Relaxed structures: Mg2CdZn2Te5

Films of Mg2CdZn2Te5 with (100) faces were cut to different thicknesses. Each has the bulk's composition, and bare surfaces. Indices refer to the conventional cell of the ordered crystal (I-4m2). The in-plane lattice was held at the bulk's, and all atoms relaxed.

The (100) surface of Mg2CdZn2Te5 (I-4m2), 4.4 Å film, relaxed in HSE06:
20
Lattice="4.4856 0 0 0 31.9311 0 0 0 15.2211" pbc="T T F"
Te 0 20.873 5.875
Te 0 14.582 6.284
Te 0 2.201 6.427
Te 0 7.965 6.37
Te 0 27.457 6.453
Mg 2.243 21.917 7.035
Mg 2.243 9.206 7.284
Cd 2.243 15.855 7.285
Zn 2.243 28.506 7.357
Zn 2.243 3.111 7.505
Zn 0 19.077 7.717
Zn 0 12.541 7.864
Mg 0 25.171 7.937
Cd 0 31.82 7.936
Mg 0 5.951 8.186
Te 2.243 11.492 8.768
Te 2.243 18.167 8.795
Te 2.243 23.93 8.851
Te 2.243 30.548 8.937
Te 2.243 4.908 9.346

The (100) surface of Mg2CdZn2Te5 (I-4m2), 4.4 Å film, relaxed in PBEsol:
20
Lattice="4.442 0 0 0 31.692 0 0 0 15.2211" pbc="T T F"
Te 0 20.68 5.845
Te 0 2.31 6.335
Te 0 7.822 6.301
Te 0 14.559 6.435
Te 0 27.216 6.496
Mg 2.221 21.637 7.12
Mg 2.221 9.06 7.266
Zn 2.221 28.288 7.345
Cd 2.221 15.825 7.436
Zn 2.221 3.139 7.477
Zn 0 18.985 7.744
Cd 0 31.671 7.786
Zn 0 12.442 7.876
Mg 0 24.906 7.955
Mg 0 5.791 8.101
Te 2.221 11.37 8.725
Te 2.221 30.405 8.786
Te 2.221 18.156 8.886
Te 2.221 23.668 8.92
Te 2.221 4.834 9.376

The (100) surface of Mg2CdZn2Te5 (I-4m2), 4.4 Å film, relaxed in r2SCAN:
20
Lattice="4.4737 0 0 0 31.9087 0 0 0 15.2211" pbc="T T F"
Te 0 20.647 5.832
Te 0 2.249 6.263
Te 0 14.739 6.258
Te 0 7.865 6.516
Te 0 27.541 6.609
Mg 2.237 21.728 6.971
Mg 2.237 9.169 7.34
Cd 2.237 15.96 7.339
Zn 2.237 3.078 7.404
Zn 2.237 28.591 7.486
Zn 0 12.636 7.735
Zn 0 19.033 7.818
Cd 0 0.005 7.882
Mg 0 25.124 7.882
Mg 0 5.773 8.25
Te 2.237 11.587 8.612
Te 2.237 23.819 8.705
Te 2.237 18.203 8.958
Te 2.237 30.694 8.963
Te 2.237 4.692 9.389

The (100) surface of Mg2CdZn2Te5 (I-4m2), 6.7 Å film, relaxed in HSE06:
30
Lattice="4.4856 0 0 0 31.9311 0 0 0 17.4422" pbc="T T F"
Te 0 1.747 6.273
Te 0 7.966 6.294
Te 0 27.31 6.321
Te 0 14.229 6.359
Te 0 20.666 6.356
Mg 2.243 9.37 6.878
Cd 2.243 15.716 6.947
Mg 2.243 22.085 6.896
Zn 2.243 2.936 6.951
Zn 2.243 28.504 6.979
Cd 0 0.31 8.721
Te 2.243 4.868 8.721
Mg 0 6.582 8.721
Te 2.243 11.431 8.721
Zn 0 12.988 8.721
Te 2.243 17.875 8.721
Zn 0 19.428 8.721
Te 2.243 24.158 8.721
Mg 0 25.862 8.721
Te 2.243 30.462 8.721
Zn 2.243 2.936 10.491
Cd 2.243 15.716 10.496
Mg 2.243 22.085 10.546
Zn 2.243 28.504 10.464
Mg 2.243 9.37 10.565
Te 0 7.966 11.148
Te 0 14.229 11.084
Te 0 20.666 11.087
Te 0 27.31 11.122
Te 0 1.747 11.169

The (100) surface of Mg2CdZn2Te5 (I-4m2), 6.7 Å film, relaxed in PBEsol:
30
Lattice="4.442 0 0 0 31.692 0 0 0 17.4422" pbc="T T F"
Te 0 1.713 6.282
Te 0 7.884 6.284
Te 0 27.138 6.318
Te 0 14.121 6.378
Te 0 20.468 6.359
Mg 2.221 9.303 6.906
Mg 2.221 21.908 6.924
Zn 2.221 2.873 6.998
Cd 2.221 15.592 7.009
Zn 2.221 28.296 7.026
Cd 0 0.326 8.721
Te 2.221 4.809 8.721
Mg 0 6.537 8.721
Te 2.221 11.388 8.721
Zn 0 12.92 8.721
Te 2.221 17.769 8.721
Zn 0 19.298 8.721
Te 2.221 24 8.721
Mg 0 25.715 8.721
Te 2.221 30.257 8.721
Zn 2.221 2.873 10.444
Cd 2.221 15.592 10.433
Zn 2.221 28.296 10.417
Mg 2.221 9.303 10.536
Mg 2.221 21.908 10.518
Te 0 14.121 11.065
Te 0 20.468 11.084
Te 0 27.138 11.124
Te 0 1.713 11.161
Te 0 7.884 11.158

The (100) surface of Mg2CdZn2Te5 (I-4m2), 6.7 Å film, relaxed in r2SCAN:
30
Lattice="4.4737 0 0 0 31.9087 0 0 0 17.4422" pbc="T T F"
Te 0 1.75 6.268
Te 0 7.955 6.293
Te 0 27.313 6.326
Te 0 14.21 6.368
Te 0 20.642 6.356
Mg 2.237 9.367 6.875
Mg 2.237 22.068 6.896
Zn 2.237 2.913 6.973
Cd 2.237 15.697 6.98
Zn 2.237 28.484 7.008
Cd 0 0.328 8.721
Te 2.237 4.847 8.721
Mg 0 6.569 8.721
Te 2.237 11.429 8.721
Zn 0 12.979 8.721
Te 2.237 17.882 8.721
Zn 0 19.426 8.721
Te 2.237 24.143 8.721
Mg 0 25.853 8.721
Te 2.237 30.448 8.721
Zn 2.237 28.484 10.435
Zn 2.237 2.913 10.469
Cd 2.237 15.697 10.463
Mg 2.237 22.068 10.546
Mg 2.237 9.367 10.567
Te 0 7.955 11.149
Te 0 14.21 11.074
Te 0 20.642 11.086
Te 0 27.313 11.116
Te 0 1.75 11.174

The (100) surface of Mg2CdZn2Te5 (I-4m2), 8.9 Å film, relaxed in HSE06:
40
Lattice="4.4856 0 0 0 31.9311 0 0 0 19.6634" pbc="T T F"
Te 0 7.937 6.228
Te 0 14.188 6.246
Te 0 20.67 6.233
Te 0 1.805 6.303
Te 0 27.373 6.294
Mg 2.243 9.267 6.991
Cd 2.243 15.611 6.993
Mg 2.243 21.971 7.043
Zn 2.243 2.913 7.125
Zn 2.243 28.482 7.1
Zn 0 12.893 8.531
Zn 0 19.291 8.466
Cd 0 0.186 8.596
Mg 0 6.484 8.564
Mg 0 25.775 8.561
Te 2.243 17.798 8.69
Te 2.243 11.385 8.751
Te 2.243 24.103 8.775
Te 2.243 4.824 8.909
Te 2.243 30.392 8.882
Te 0 14.426 10.782
Te 0 20.79 10.755
Te 0 8.137 10.888
Te 0 27.35 10.912
Te 0 1.833 10.973
Mg 2.243 9.809 11.103
Cd 2.243 16.152 11.068
Mg 2.243 22.449 11.099
Zn 2.243 28.858 11.132
Zn 2.243 3.326 11.197
Zn 0 18.878 12.539
Mg 0 6.005 12.62
Zn 0 12.516 12.563
Mg 0 25.233 12.672
Cd 0 31.576 12.67
Te 2.243 4.704 13.43
Te 2.243 11.407 13.369
Te 2.243 17.77 13.36
Te 2.243 23.903 13.435
Te 2.243 30.153 13.418

The (100) surface of Mg2CdZn2Te5 (I-4m2), 8.9 Å film, relaxed in PBEsol:
40
Lattice="4.442 0 0 0 31.692 0 0 0 19.6634" pbc="T T F"
Te 0 7.882 6.206
Te 0 1.788 6.317
Te 0 14.081 6.284
Te 0 20.468 6.256
Te 0 27.199 6.291
Mg 2.221 9.2 7.054
Cd 2.221 15.48 7.073
Zn 2.221 28.272 7.137
Zn 2.221 2.86 7.174
Mg 2.221 21.747 7.157
Mg 0 6.434 8.534
Zn 0 19.134 8.479
Cd 0 0.194 8.598
Zn 0 12.826 8.56
Mg 0 25.611 8.557
Te 2.221 17.671 8.724
Te 2.221 11.347 8.777
Te 2.221 23.933 8.82
Te 2.221 4.767 8.929
Te 2.221 30.178 8.885
Te 0 20.613 10.735
Te 0 8.087 10.843
Te 0 14.332 10.778
Te 0 1.825 10.939
Te 0 27.193 10.886
Mg 2.221 9.765 11.106
Cd 2.221 16.04 11.065
Mg 2.221 22.28 11.13
Zn 2.221 28.672 11.103
Zn 2.221 3.288 11.184
Mg 0 5.901 12.506
Zn 0 12.426 12.526
Zn 0 18.706 12.489
Mg 0 25.046 12.609
Cd 0 31.326 12.59
Te 2.221 17.634 13.347
Te 2.221 4.622 13.408
Te 2.221 11.353 13.372
Te 2.221 29.927 13.379
Te 2.221 23.728 13.457

The (100) surface of Mg2CdZn2Te5 (I-4m2), 8.9 Å film, relaxed in r2SCAN:
40
Lattice="4.4737 0 0 0 31.9087 0 0 0 19.6634" pbc="T T F"
Te 0 7.934 6.226
Te 0 20.631 6.238
Te 0 1.811 6.301
Te 0 14.165 6.258
Te 0 27.378 6.304
Mg 2.237 9.274 6.983
Cd 2.237 15.583 7.033
Zn 2.237 2.893 7.144
Mg 2.237 21.937 7.053
Zn 2.237 28.464 7.125
Zn 0 12.89 8.542
Zn 0 19.281 8.475
Cd 0 0.199 8.599
Mg 0 6.478 8.563
Mg 0 25.764 8.564
Te 2.237 17.797 8.694
Te 2.237 11.388 8.751
Te 2.237 24.083 8.77
Te 2.237 4.809 8.907
Te 2.237 30.374 8.888
Te 0 14.42 10.775
Te 0 20.764 10.757
Te 0 8.128 10.893
Te 0 27.343 10.912
Te 0 1.843 10.97
Mg 2.237 9.809 11.099
Cd 2.237 16.153 11.064
Mg 2.237 22.433 11.101
Zn 2.237 28.844 11.122
Zn 2.237 3.327 11.188
Zn 0 12.51 12.538
Zn 0 18.847 12.52
Mg 0 5.983 12.611
Cd 0 31.537 12.63
Mg 0 25.229 12.68
Te 2.237 4.676 13.426
Te 2.237 11.424 13.359
Te 2.237 17.765 13.362
Te 2.237 23.888 13.438
Te 2.237 30.119 13.405
